Relaxed surfaces of HfTi3S6 (R-3)

Miller indices refer to the conventional cell with roughly a = 6.0 Å, c = 17.4 Å. A slab's termination, or an adsorbate's site, needn't be the most stable one. Unless it was free, the lattice is the bulk crystal's, which may come from another functional.

A (11-23) slab (8 Hf, 48 S and 24 Ti atoms), relaxed in r2SCAN+rVV10:
80
Lattice="10.4644 0 0 -3.4881 13.0025 0 0 0 25.6996" pbc="T T F"
S 8.577 1.381 8.088
S 6.897 7.838 8.082
S 1.853 1.198 8.484
S 0.105 7.682 8.493
S 5.209 1.154 8.667
S 3.479 7.65 8.652
S 5.195 4.536 8.929
Hf -0.078 2.698 8.99
Ti 6.973 2.804 9.046
S 1.734 4.523 9.015
S 8.746 4.585 8.967
S 0.033 11.037 9.027
S 3.505 11.011 8.996
Ti 3.571 2.843 9.082
Hf -1.756 9.283 9.06
Ti 1.82 9.314 9.1
Ti 5.153 9.332 9.129
S 6.926 10.997 9.078
Ti 6.946 5.905 9.443
Ti 3.474 0.271 10.051
Ti 1.721 6.749 10.059
S 6.969 2.395 11.317
S 3.461 2.412 11.369
S 0.027 2.466 11.372
Ti 8.672 4.218 11.396
S -1.705 8.942 11.413
S 1.711 8.909 11.374
S 5.213 8.917 11.388
Hf 5.208 4.24 11.505
Ti 1.799 4.25 11.566
Ti 6.935 10.728 11.559
Ti 0.051 10.755 11.594
Hf 3.461 10.769 11.554
S 0.014 5.951 11.689
S 3.443 6.028 11.726
S -1.733 12.464 11.676
S 1.698 12.54 11.71
S 5.259 12.494 11.669
S 7.028 6.037 11.769
Ti 8.729 1.607 12.792
Ti 6.968 8.218 12.907
S 8.669 3.788 13.931
S 1.789 3.798 13.974
S 5.218 3.875 14.011
S 0.046 10.288 13.989
S 6.949 10.334 14.031
S 3.477 10.364 14.023
Ti 3.433 5.575 14.134
Hf -1.717 12.058 14.146
Ti 1.693 12.073 14.106
Ti 5.273 12.1 14.141
Hf 0.024 5.585 14.195
S 0.019 0.909 14.312
S 3.521 0.917 14.326
S 6.937 0.884 14.287
Ti 7.024 5.607 14.304
S 1.771 7.413 14.331
S 5.205 7.359 14.327
S -1.737 7.43 14.383
Ti 3.512 3.076 15.64
Ti 1.758 9.554 15.648
Ti 8.751 3.92 16.257
Ti 0.079 0.493 16.57
Ti 3.412 0.511 16.6
Hf 6.988 0.542 16.64
Ti 1.662 6.982 16.617
S 5.282 11.831 16.622
S 6.95 5.241 16.733
S 3.498 5.302 16.685
Ti -1.74 7.021 16.654
Hf 5.311 7.127 16.71
S -1.761 11.816 16.703
S 1.711 11.791 16.672
S 0.038 5.289 16.771
S 1.753 2.175 17.048
S 0.023 8.671 17.033
S 5.127 2.143 17.207
S 3.379 8.627 17.216
S 8.799 1.988 17.617
S 7.12 8.444 17.612

A (11-23) slab (4 Hf, 24 S and 12 Ti atoms), relaxed in r2SCAN+rVV10 with the first 20 atoms held:
40
Lattice="6.7311 0 0 2.7114 10.107 0 0 0 24.5944" pbc="T T F"
S 4.359 0.647 10.228
S 5.27 3.968 10.19
S 6.197 7.392 10.175
Ti 3.095 2.781 10.396
Hf 4.02 6.145 10.407
Ti 4.945 9.508 10.419
S 0.97 1.535 10.587
S 1.843 4.897 10.639
S 2.77 8.321 10.624
Ti 7.385 8.853 11.745
S 3.485 2.702 12.85
S 4.359 6.064 12.902
S 5.27 9.385 12.865
Hf 1.308 1.455 13.082
Ti 2.233 4.818 13.094
Ti 3.095 8.198 13.07
S 5.863 0.208 13.314
S 6.789 3.631 13.299
S 7.701 6.953 13.262
Ti 4.674 4.163 14.419
S 7.638 8.655 6.941
S 6.081 2.085 7.362
S 6.986 5.326 7.506
Hf 4.077 0.614 7.839
S 2.815 2.858 7.88
Ti 4.961 4.161 7.908
S 3.776 6.252 7.862
Ti 5.864 7.478 7.9
S 4.591 9.556 7.991
Ti 7.389 3.422 8.943
Ti 5.203 9.473 15.185
Ti 6.326 0.222 15.563
Ti 7.155 3.393 15.561
S 2.551 4.732 15.6
Hf 7.988 6.879 15.614
S 3.429 8.095 15.633
S 1.686 1.438 15.664
S 5.093 2.286 15.972
S 5.987 5.496 16.095
S 7.097 9.038 16.543

A (11-26) slab (5 Hf, 30 S and 15 Ti atoms), relaxed in r2SCAN+rVV10:
50
Lattice="9.0448 0 0 -4.0356 9.6549 0 0 0 24.1183" pbc="T T F"
S 1.438 2.56 7.485
S 0.166 5.699 7.534
S -1.354 8.9 7.498
S 3.287 6.99 7.74
S 5.782 0.688 7.984
Ti 3.519 1.573 8.103
Ti 2.303 4.684 8.143
Hf 0.993 7.961 8.08
Ti 5.535 7.973 8.138
S 4.509 3.749 8.219
S 8.976 0.005 9.603
S -1.332 3.264 9.597
S -2.594 6.419 9.576
Ti 5.49 2.268 9.863
Hf 0.918 2.273 9.988
Ti -0.322 5.459 9.974
Ti -1.822 8.771 10.014
S 3.262 1.337 10.401
S 1.948 4.572 10.406
S 0.512 7.825 10.406
S 6.39 0.79 11.654
S 5.083 3.957 11.671
S 3.685 7.247 11.705
Ti 7.328 3.032 12.062
Ti 1.461 6.281 12.059
Hf 5.983 6.281 12.059
Ti 4.638 9.531 12.056
S -0.764 5.316 12.413
S -2.162 8.605 12.447
S 0.566 2.118 12.464
S 3.695 1.57 13.718
S 2.409 4.738 13.712
S 0.973 7.99 13.712
Hf 6.039 0.635 14.13
Ti 4.743 3.792 14.104
Ti 3.244 7.104 14.144
Ti 1.467 0.639 14.255
S 7.025 2.903 14.515
S 5.515 6.144 14.542
S 4.253 9.299 14.522
S -1.588 8.814 15.899
Ti 3.438 1.335 16.015
Hf 1.928 4.601 16.039
Ti 6.431 4.589 15.98
Ti 0.618 7.879 15.975
S 1.174 2.22 16.135
S -0.366 5.573 16.379
S 5.518 0.348 16.633
S 4.275 3.662 16.62
S 2.755 6.864 16.584

A (10-11) slab (6 Hf, 36 S and 18 Ti atoms), relaxed in r2SCAN+rVV10:
60
Lattice="6.0416 0 0 0 12.0304 0 0 0 30.0223" pbc="T T F"
S 4.845 0.641 7.773
S 1.87 6.717 7.765
S 1.24 10.442 8.224
S 4.27 4.274 8.393
Ti 0.007 5.641 8.758
Ti 3.073 11.769 8.754
Ti 1.047 8.31 9.204
S 4.964 7.574 9.584
S 2.031 1.553 9.657
Hf 0.032 0.089 9.86
Hf 3.216 5.877 9.861
S 1.083 4.566 10.491
S 4.086 10.631 10.484
S 2.081 7.92 11.233
S 5.049 1.927 11.253
Ti 0.006 6.552 11.574
Ti 3.014 0.526 11.702
S 4.065 5.126 12.103
S 1.013 11.147 12.056
Ti 0.016 3.75 12.528
Ti 3.042 9.807 12.539
S 2.011 2.411 12.9
S 5.027 8.416 12.887
Ti 0.023 1.009 13.318
Ti 3.004 7.028 13.331
S 1.023 5.637 13.722
S 4.068 11.636 13.759
S 5.072 2.916 14.591
S 2.058 8.935 14.607
Hf 3.021 1.517 15.011
Hf 0 7.532 15.011
S 0.97 0.118 15.431
S 3.983 6.129 15.415
S 1.974 3.429 16.263
S 5.019 9.428 16.3
Ti 6.018 2.026 16.704
Ti 3.038 8.037 16.692
S 4.03 0.623 17.123
S 1.015 6.648 17.135
Ti 2.999 5.258 17.483
Ti 6.026 11.315 17.495
S 1.977 9.938 17.919
S 5.028 3.917 17.966
Ti 3.028 2.508 18.32
Ti 6.036 8.512 18.448
S 0.993 1.107 18.769
S 3.961 7.144 18.79
S 1.955 4.433 19.538
S 4.958 10.498 19.531
Hf 6.01 2.945 20.162
Hf 2.825 9.188 20.162
S 4.01 1.481 20.365
S 1.078 7.49 20.438
Ti 4.995 6.755 20.818
Ti 2.968 3.296 21.268
Ti 6.035 9.424 21.264
S 1.772 10.791 21.629
S 4.802 4.623 21.798
S 1.197 2.393 22.249
S 4.171 8.347 22.257

A (11-20) slab (4 Hf, 24 S and 12 Ti atoms), relaxed in r2SCAN+rVV10:
40
Lattice="6.7311 0 0 1.3084 8.9497 0 0 0 26.1272" pbc="T T F"
S 3.096 7.854 7.208
S 6.888 2.282 7.48
S 5.237 5.157 7.574
Hf 0.185 0.032 8.627
Ti 7.227 4.395 8.601
Ti 3.253 6.072 8.707
Ti 4.971 3.066 8.768
S 2.751 3.761 9.432
S 4.623 0.73 9.491
S 0.999 6.674 9.551
S 1.28 0.785 10.612
S 6.206 3.747 10.642
S 4.423 6.74 10.589
Ti 3.432 0.011 11.526
Hf 3.961 4.486 11.638
Ti 2.259 7.412 11.611
Ti 5.815 1.491 11.664
S 6.802 8.159 12.523
S 3.642 2.19 12.567
S 1.78 5.216 12.57
S 0.378 2.285 13.56
S 5.258 5.266 13.604
S 3.548 8.209 13.557
Ti 4.935 2.983 14.463
Ti 3.069 6.013 14.516
Hf 1.367 8.938 14.489
Ti 7.319 4.464 14.602
S 4.545 0.727 15.485
S 2.74 3.69 15.515
S 7.636 6.685 15.538
S 6.128 3.745 16.636
S 4.329 6.75 16.576
S 1.269 0.714 16.695
Ti 5.78 1.409 17.359
Ti 2.075 7.352 17.42
Ti 3.524 0.08 17.527
Hf 3.834 4.443 17.501
S 3.863 2.193 18.647
S 6.822 8.267 18.553
S 2.232 5.571 18.919
